Relaxed structures: P63/mmc Co(0001) on Fm-3m TiN(100)

5 cells of Co(0001) on 3 of TiN(100), with [1-100] along [001]; the film is strained by +3.0% and −0.9% in the plane and −1.1% along its normal. The learned potential PET-MAD placed the film on the substrate, for up to three pairs of terminations. DFT then relaxed up to 6 Å on each side of the interface, with the rest of the substrate held and the rest of the film rigid, and the same atoms of each slab alone.

The interface (Co30N18Ti18), relaxed in r2SCAN+rVV10:
66
Lattice="2.9929 2.9929 0 -5.9858 2.9929 0 0 0 35.84" pbc="T T F"
N -5.984 2.993 6.581
N -2.991 2.993 6.581
N 0.001 2.992 6.581
Ti -1.496 1.494 6.763
Ti -4.489 4.487 6.763
Ti -1.496 4.487 6.763
N -1.497 1.495 8.744
N -4.49 4.488 8.744
N -1.497 4.488 8.744
Ti -2.995 2.991 8.764
Ti -0.002 2.991 8.764
Ti 2.991 2.991 8.764
Ti -1.499 1.496 10.845
Ti 1.494 1.496 10.845
Ti -1.499 4.489 10.845
N -2.993 2.992 10.874
N 0 2.992 10.874
N 2.992 2.992 10.874
N -1.518 1.474 12.961
N 1.474 1.474 12.961
Ti -3.015 2.968 12.966
Ti -0.028 2.976 12.988
N -1.519 4.467 12.959
Ti -3.011 5.959 12.988
Ti -1.558 1.468 15.075
N -3.037 2.947 15.126
N -0.042 2.946 15.107
N 2.947 2.949 15.104
Ti -4.517 4.426 15.073
Ti -1.538 4.445 15.081
N -1.551 1.42 17.169
N 1.425 1.436 17.165
Ti -0.058 2.928 17.184
N -1.564 4.425 17.206
Ti -3.052 5.923 17.175
Ti -3.044 2.944 17.385
Co -1.374 1.127 19.182
Co 1.169 1.576 19.178
Co -0.761 3.46 19.534
Co -2.462 5.163 19.503
Co -3.13 2.799 19.72
Co 0.032 0.615 21.262
Co 0.675 2.966 21.277
Co -1.719 2.299 21.444
Co -3.627 4.214 21.435
Co -1.214 4.725 21.508
Co -1.347 0.969 23.42
Co 1.027 1.585 23.417
Co -3.114 2.813 23.437
Co -0.719 3.39 23.426
Co -2.541 5.207 23.426
Co 0.02 0.565 25.38
Co -1.775 2.361 25.38
Co 0.619 2.959 25.38
Co -3.571 4.157 25.38
Co -1.177 4.755 25.38
Co -1.376 0.964 27.359
Co 1.018 1.563 27.359
Co -3.172 2.76 27.359
Co -0.778 3.358 27.359
Co -2.574 5.154 27.359
Co 0.02 0.565 29.338
Co -1.775 2.361 29.338
Co 0.619 2.959 29.338
Co -3.571 4.157 29.338
Co -1.177 4.755 29.338

The strained slab of P63/mmc Co(0001) alone (Co30), relaxed in r2SCAN+rVV10:
30
Lattice="2.9929 2.9929 0 -5.9858 2.9929 0 0 0 23.04" pbc="T T F"
Co -1.438 0.886 6.607
Co 0.957 1.485 6.607
Co -3.234 2.682 6.607
Co -0.839 3.281 6.607
Co -2.635 5.076 6.607
Co -0.073 0.457 8.514
Co -1.868 2.253 8.514
Co 0.526 2.851 8.514
Co -3.664 4.048 8.514
Co -1.27 4.647 8.514
Co -1.416 0.911 10.559
Co 0.979 1.51 10.559
Co -3.212 2.707 10.559
Co -0.817 3.305 10.559
Co -2.613 5.101 10.559
Co -0.053 0.482 12.509
Co -1.848 2.277 12.509
Co 0.546 2.876 12.509
Co -3.644 4.073 12.509
Co -1.25 4.672 12.509
Co -1.449 0.881 14.488
Co 0.945 1.479 14.488
Co -3.245 2.676 14.488
Co -0.851 3.275 14.488
Co -2.646 5.071 14.488
Co -0.053 0.482 16.467
Co -1.848 2.277 16.467
Co 0.546 2.876 16.467
Co -3.644 4.073 16.467
Co -1.25 4.672 16.467
